Relaxed point defects in YZr2Mo4Si2Ge2 (Immm)

Each is one defect in a periodic cell, named by the atoms that it adds and removes. Nearby atoms may have rearranged, and its site needn't be the most stable one. Unless it was free, the lattice is the bulk crystal's, which may come from another functional.

One Y vacancy (Ge10Mo20Si10Y4Zr10), relaxed in r2SCAN:
54
Lattice="5.3954 -3.8669 -6.9576 -5.3954 3.8669 -6.9576 -3.5969 15.4678 0" pbc="T T T"
Zr -1.81 3.867 -12.287
Zr -1.798 11.601 -12.269
Mo 0.01 1.573 -11.415
Mo -0.01 6.161 -11.415
Mo -3.6 9.317 -11.405
Mo -3.587 13.89 -11.416
Si 1.803 -0.004 -10.71
Si -1.803 7.738 -10.71
Si -5.388 15.466 -10.711
Si 0 3.867 -10.174
Si -3.605 11.602 -10.162
Mo -1.796 2.284 -9.468
Mo 1.791 2.286 -9.472
Mo -1.791 5.447 -9.472
Mo -1.799 10.036 -9.457
Mo -5.405 13.178 -9.456
Mo -1.798 13.166 -9.457
Zr -3.585 7.734 -8.586
Zr 0.004 7.76 -8.602
Zr -3.601 15.442 -8.602
Ge -1.651 1.576 -6.958
Ge 1.653 1.568 -6.958
Y -3.515 3.87 -6.958
Y 3.515 3.864 -6.958
Ge -5.371 6.249 -6.958
Ge -1.653 6.166 -6.958
Ge 1.651 6.157 -6.958
Ge -5.42 9.219 -6.958
Ge -1.807 9.201 -6.958
Ge 1.842 9.196 -6.958
Y -3.616 11.614 -6.958
Y 0.019 11.587 -6.958
Ge -5.439 14.006 -6.958
Ge -1.79 14.001 -6.958
Zr -3.585 7.734 -5.329
Zr 0.004 7.76 -5.313
Zr -3.601 15.442 -5.313
Mo -1.799 10.036 -4.459
Mo -5.405 13.178 -4.459
Mo -1.798 13.166 -4.459
Mo -1.796 2.284 -4.447
Mo 1.791 2.286 -4.444
Mo -1.791 5.447 -4.444
Si -3.605 11.602 -3.753
Si 0 3.867 -3.742
Si 1.803 -0.004 -3.205
Si -1.803 7.738 -3.205
Si -5.388 15.466 -3.205
Mo 0.01 1.573 -2.5
Mo -0.01 6.161 -2.5
Mo -3.6 9.317 -2.511
Mo -3.587 13.89 -2.499
Zr -1.81 3.867 -1.628
Zr -1.798 11.601 -1.647

One Zr vacancy (Ge10Mo20Si10Y5Zr9), relaxed in r2SCAN:
54
Lattice="5.3954 -3.8669 -6.9576 -5.3954 3.8669 -6.9576 -3.5969 15.4678 0" pbc="T T T"
Y -1.798 7.734 -13.905
Zr -1.836 3.865 -12.283
Zr -1.761 11.603 -12.283
Mo -0.004 1.571 -11.365
Mo -0.004 6.165 -11.431
Mo -3.593 9.303 -11.431
Mo -3.593 13.897 -11.365
Si -1.798 7.734 -10.717
Si 1.781 0.001 -10.619
Si -5.378 15.467 -10.619
Si -0.01 3.888 -10.151
Si -3.587 11.58 -10.151
Mo -1.799 2.308 -9.475
Mo 1.788 2.311 -9.466
Mo -1.818 5.445 -9.455
Mo -1.779 10.022 -9.455
Mo -5.385 13.157 -9.466
Mo -1.798 13.16 -9.475
Zr -3.601 7.728 -8.609
Zr 0.004 7.74 -8.609
Ge -1.745 1.472 -7.01
Ge 1.75 1.466 -7.015
Y -3.589 3.875 -6.954
Y 0.002 3.903 -6.953
Ge -1.804 6.269 -6.959
Ge 1.818 6.266 -6.96
Ge -5.415 9.201 -6.96
Ge -1.793 9.199 -6.959
Y -3.599 11.565 -6.953
Y -0.008 11.593 -6.954
Ge -5.347 14.002 -7.015
Ge -1.852 13.996 -7.01
Ge -5.412 6.249 -6.941
Ge 1.815 9.219 -6.941
Zr 0 0 -5.289
Zr -3.606 7.74 -5.311
Zr 0.009 7.728 -5.311
Mo -1.795 2.305 -4.477
Mo 1.796 2.295 -4.486
Mo -1.794 5.436 -4.459
Mo -1.803 10.032 -4.459
Mo -5.393 13.173 -4.486
Mo -1.802 13.163 -4.477
Si 0.002 3.862 -3.748
Si -3.599 11.605 -3.748
Si 1.785 0.001 -3.213
Si -1.798 7.734 -3.221
Si -5.382 15.467 -3.213
Mo 0.001 1.571 -2.482
Mo -0.009 6.156 -2.503
Mo -3.588 9.311 -2.503
Mo -3.598 13.897 -2.482
Zr -1.801 3.861 -1.639
Zr -1.796 11.607 -1.639

One Mo vacancy (Ge10Mo19Si10Y5Zr10), relaxed in r2SCAN:
54
Lattice="5.3954 -3.8669 -6.9576 -5.3954 3.8669 -6.9576 -3.5969 15.4678 0" pbc="T T T"
Zr -1.801 3.792 -12.252
Zr -1.803 11.57 -12.28
Mo -0.011 6.077 -11.396
Mo -3.589 9.283 -11.421
Mo -3.607 13.865 -11.393
Si 1.648 0.158 -10.816
Si -5.269 15.629 -10.825
Si -1.771 7.728 -10.709
Si -0.001 3.76 -10.122
Si -3.594 11.568 -10.142
Mo -5.366 13.224 -9.491
Mo -1.81 13.205 -9.485
Mo -1.878 2.305 -9.437
Mo 1.891 2.308 -9.43
Mo -1.778 5.434 -9.442
Mo -1.801 10.013 -9.44
Zr -0.011 0.132 -8.637
Zr -3.579 7.72 -8.599
Zr 0.002 7.734 -8.594
Y -3.607 3.893 -7.002
Ge 1.805 6.245 -6.97
Ge -5.407 6.312 -6.966
Ge -5.402 9.158 -6.951
Y -7.167 11.606 -6.956
Y -0.027 11.613 -7.012
Ge -5.369 14.011 -6.981
Ge -1.83 13.999 -6.963
Ge -1.836 1.505 -6.936
Ge 1.828 1.471 -6.925
Y 0.008 3.845 -6.947
Ge -1.794 6.238 -6.942
Ge -1.801 9.195 -6.927
Ge 1.8 9.227 -6.947
Y -3.607 11.575 -6.947
Zr -0.017 0.031 -5.303
Zr -3.598 7.673 -5.291
Zr 0.017 7.715 -5.317
Mo 1.835 2.284 -4.451
Mo -5.384 13.172 -4.476
Mo -1.9 2.332 -4.433
Mo -1.747 5.455 -4.408
Mo -1.724 10.061 -4.44
Mo -1.879 13.178 -4.439
Si -3.622 11.56 -3.755
Si 0.009 3.831 -3.738
Si 1.771 0.017 -3.194
Si -1.769 7.771 -3.195
Si -5.41 15.469 -3.211
Mo -0.028 1.574 -2.477
Mo 0.001 6.143 -2.486
Mo -3.618 9.296 -2.493
Mo -3.614 13.88 -2.508
Zr -1.829 3.856 -1.657
Zr -1.79 11.598 -1.666

One Ge vacancy (Ge9Mo20Si10Y5Zr10), relaxed in r2SCAN:
54
Lattice="5.3954 -3.8669 -6.9576 -5.3954 3.8669 -6.9576 -3.5969 15.4678 0" pbc="T T T"
Zr -1.73 3.858 -12.272
Zr -1.794 11.599 -12.266
Mo 0.001 6.2 -11.412
Mo -3.599 9.322 -11.427
Mo -3.591 13.9 -11.436
Mo 0.015 1.578 -11.337
Si 1.827 -0.039 -10.703
Si -1.825 7.741 -10.691
Si -5.395 15.429 -10.708
Si -3.592 11.627 -10.178
Si -0.003 3.906 -10.139
Mo -1.756 2.268 -9.455
Mo 1.781 2.272 -9.457
Mo -1.825 5.448 -9.45
Mo -1.827 10.024 -9.438
Mo -5.411 13.159 -9.444
Mo -1.761 13.16 -9.444
Zr -3.669 7.729 -8.598
Zr -0.027 7.742 -8.602
Zr -3.569 15.427 -8.6
Ge -1.769 1.451 -6.958
Ge 1.816 1.461 -6.958
Y -3.582 3.812 -6.958
Y -0.003 3.887 -6.958
Y 3.588 3.895 -6.958
Ge -1.886 6.249 -6.958
Ge 1.78 6.285 -6.958
Ge -5.402 9.248 -6.958
Ge -1.845 9.2 -6.958
Ge 1.796 9.193 -6.958
Y -0.001 11.546 -6.958
Y -3.596 11.639 -6.958
Ge -5.387 14.007 -6.958
Ge -1.693 13.977 -6.958
Zr -3.669 7.729 -5.317
Zr -0.027 7.742 -5.313
Zr -3.569 15.427 -5.315
Mo -1.756 2.268 -4.46
Mo 1.781 2.272 -4.458
Mo -1.825 5.448 -4.465
Mo -1.827 10.024 -4.477
Mo -5.411 13.159 -4.471
Mo -1.761 13.16 -4.471
Si -0.003 3.906 -3.777
Si -3.592 11.627 -3.737
Si 1.827 -0.039 -3.213
Si -1.825 7.741 -3.224
Si -5.395 15.429 -3.207
Mo 0.015 1.578 -2.579
Mo 0.001 6.2 -2.503
Mo -3.599 9.322 -2.489
Mo -3.591 13.9 -2.479
Zr -1.73 3.858 -1.643
Zr -1.794 11.599 -1.649

One Si vacancy (Ge10Mo20Si9Y5Zr10), relaxed in r2SCAN:
54
Lattice="5.3954 -3.8669 -6.9576 -5.3954 3.8669 -6.9576 -3.5969 15.4678 0" pbc="T T T"
Y -1.795 7.71 -13.909
Zr -1.781 3.852 -12.274
Zr -1.818 11.622 -12.288
Mo 0.098 1.423 -11.409
Mo 0.003 6.124 -11.407
Mo -3.564 9.344 -11.394
Mo -3.506 14.038 -11.397
Si -1.778 7.729 -10.708
Si -5.437 15.467 -10.687
Si 0.03 3.803 -10.164
Si -3.59 11.665 -10.152
Mo 1.804 2.123 -9.573
Mo -1.804 13.345 -9.573
Mo -1.807 2.276 -9.477
Mo -1.758 5.415 -9.456
Mo -5.438 13.186 -9.461
Mo -1.804 10.044 -9.449
Zr -3.564 7.725 -8.594
Zr 0 7.734 -8.581
Zr -3.661 15.476 -8.583
Ge 1.806 1.428 -6.964
Y 0.009 3.836 -6.963
Y -3.597 3.867 -7.038
Ge 1.793 6.228 -6.951
Ge -5.366 9.211 -6.956
Ge -1.793 9.24 -6.951
Y -3.6 11.625 -6.951
Y -0.009 11.631 -6.963
Ge -5.425 13.991 -6.956
Ge -1.806 14.04 -6.964
Ge -1.827 1.499 -6.943
Ge -5.367 6.235 -6.943
Ge -1.785 6.227 -6.938
Ge 1.785 9.241 -6.938
Zr -0.018 0.015 -5.316
Zr -3.577 7.712 -5.331
Zr 0 7.734 -5.302
Mo 1.833 2.294 -4.481
Mo -1.897 2.444 -4.451
Mo -1.833 13.174 -4.481
Mo -1.89 5.297 -4.439
Mo -1.831 9.991 -4.436
Mo -5.399 13.211 -4.449
Si -3.617 11.606 -3.751
Si 0.041 3.868 -3.73
Si 1.798 0 -3.221
Si -1.805 7.669 -3.195
Si -5.426 15.532 -3.206
Mo 0.008 1.591 -2.519
Mo 0.042 6.149 -2.504
Mo -3.592 9.291 -2.491
Mo -3.637 13.92 -2.498
Zr -1.734 3.859 -1.625
Zr -1.831 11.61 -1.636
